Relaxed structures: Fm-3m CaF2(111) on R3m GeTe(11-20)

8 cells of CaF2(111) on 4 of GeTe(11-20), with [10-1] along [1-102]; the film is strained by +4.8% and −3.0% in the plane and −0.5% along its normal. The learned potential PET-MAD placed the film on the substrate, for up to three pairs of terminations. DFT then relaxed up to 6 Å on each side of the interface, with the rest of the substrate held and the rest of the film rigid, and the same atoms of each slab alone.

The strained slab of Fm-3m CaF2(111) alone (48 Ca and 96 F atoms), relaxed in r2SCAN+rVV10:
144
Lattice="4.6005 6.0019 0 -12.6775 6.0019 0 0 0 30.24" pbc="T T F"
F 1.044 1.62 6.561
F -2.702 2.371 6.561
F -6.445 3.12 6.561
F 3.344 4.622 6.561
F -0.4 5.371 6.561
F -4.145 6.122 6.562
F -7.889 6.872 6.561
F -5.589 9.874 6.56
Ca -0.697 3.124 7.349
Ca -4.44 3.874 7.348
Ca -8.185 4.625 7.349
Ca 1.604 6.124 7.348
Ca -2.14 6.876 7.349
Ca -5.884 7.626 7.349
Ca -9.629 8.376 7.349
Ca -7.328 11.377 7.349
F -0.962 0.879 8.129
F 1.338 3.879 8.129
F -2.405 4.63 8.129
F -6.15 5.38 8.129
F -9.894 6.13 8.129
F -0.106 7.63 8.129
F -3.85 8.382 8.129
F -7.595 9.131 8.129
F -0.762 3.107 9.664
F -4.507 3.857 9.663
F -8.252 4.608 9.664
F 1.537 6.108 9.664
F -2.207 6.859 9.664
F -5.951 7.609 9.663
F -9.695 8.359 9.663
F -7.396 11.36 9.663
Ca -1.034 0.861 10.447
Ca 1.266 3.862 10.447
Ca -2.479 4.612 10.447
Ca -6.223 5.363 10.447
Ca -9.967 6.113 10.447
Ca -0.178 7.613 10.447
Ca -3.923 8.364 10.447
Ca -7.667 9.114 10.447
F 0.995 1.617 11.223
F -2.75 2.367 11.223
F -6.494 3.117 11.223
F 3.295 4.618 11.223
F -0.449 5.368 11.223
F -4.194 6.118 11.223
F -7.939 6.869 11.223
F -5.638 9.869 11.223
F -1.111 0.843 12.78
F 1.189 3.844 12.78
F -2.555 4.595 12.78
F -6.3 5.345 12.78
F -10.044 6.095 12.78
F -0.255 7.596 12.78
F -4 8.346 12.78
F -7.744 9.096 12.78
Ca 0.927 1.599 13.56
Ca -2.817 2.349 13.56
Ca 3.227 4.6 13.56
Ca -0.517 5.35 13.56
Ca -4.261 6.101 13.56
Ca -8.006 6.851 13.56
Ca -1.961 9.102 13.56
Ca -5.706 9.852 13.56
F -0.778 3.105 14.34
F -4.523 3.856 14.34
F -8.267 4.606 14.34
F 1.522 6.106 14.34
F -2.222 6.856 14.34
F -5.967 7.607 14.34
F -9.711 8.357 14.34
F -7.411 11.358 14.34
F 0.904 1.594 15.897
F -2.841 2.344 15.897
F 3.204 4.595 15.897
F -0.54 5.345 15.897
F -4.285 6.095 15.897
F -8.029 6.845 15.897
F -1.985 9.096 15.897
F -5.729 9.846 15.897
Ca -0.802 3.1 16.678
Ca -4.547 3.85 16.678
Ca -8.291 4.6 16.678
Ca 1.498 6.101 16.678
Ca -2.247 6.851 16.678
Ca -5.991 7.601 16.678
Ca -9.736 8.351 16.678
Ca -7.435 11.352 16.678
F -1.063 0.854 17.457
F 1.237 3.856 17.457
F -2.508 4.606 17.457
F -6.252 5.356 17.457
F -9.997 6.106 17.457
F -0.207 7.607 17.457
F -3.952 8.357 17.457
F -7.696 9.107 17.457
F -0.869 3.079 19.018
F -4.613 3.829 19.018
F -8.357 4.58 19.018
F 1.432 6.08 19.018
F -2.313 6.83 19.018
F -6.057 7.581 19.018
F -9.802 8.331 19.018
F -7.501 11.332 19.018
Ca -1.143 0.835 19.802
Ca 1.157 3.835 19.802
Ca -2.587 4.586 19.802
Ca -6.332 5.336 19.802
Ca -10.076 6.086 19.802
Ca -0.287 7.587 19.802
Ca -4.031 8.337 19.802
Ca -7.776 9.087 19.802
F 0.89 1.587 20.58
F -2.855 2.338 20.58
F 3.19 4.588 20.58
F -0.555 5.339 20.58
F -4.299 6.089 20.58
F -8.044 6.839 20.58
F -1.999 9.09 20.58
F -5.743 9.84 20.58
F -1.206 0.819 22.118
F 1.094 3.82 22.118
F -2.651 4.57 22.118
F -6.395 5.321 22.118
F -10.139 6.071 22.118
F -0.35 7.571 22.118
F -4.095 8.321 22.118
F -7.839 9.072 22.118
Ca 0.827 1.571 22.902
Ca -2.918 2.321 22.902
Ca 3.127 4.572 22.902
Ca -0.618 5.322 22.902
Ca -4.362 6.073 22.902
Ca -8.107 6.823 22.902
Ca -2.062 9.074 22.902
Ca -5.806 9.824 22.902
F -0.912 3.078 23.705
F -4.656 3.829 23.705
F -8.4 4.579 23.705
F 1.389 6.079 23.705
F -2.356 6.83 23.705
F -6.1 7.58 23.705
F -9.845 8.33 23.705
F -7.544 11.331 23.705
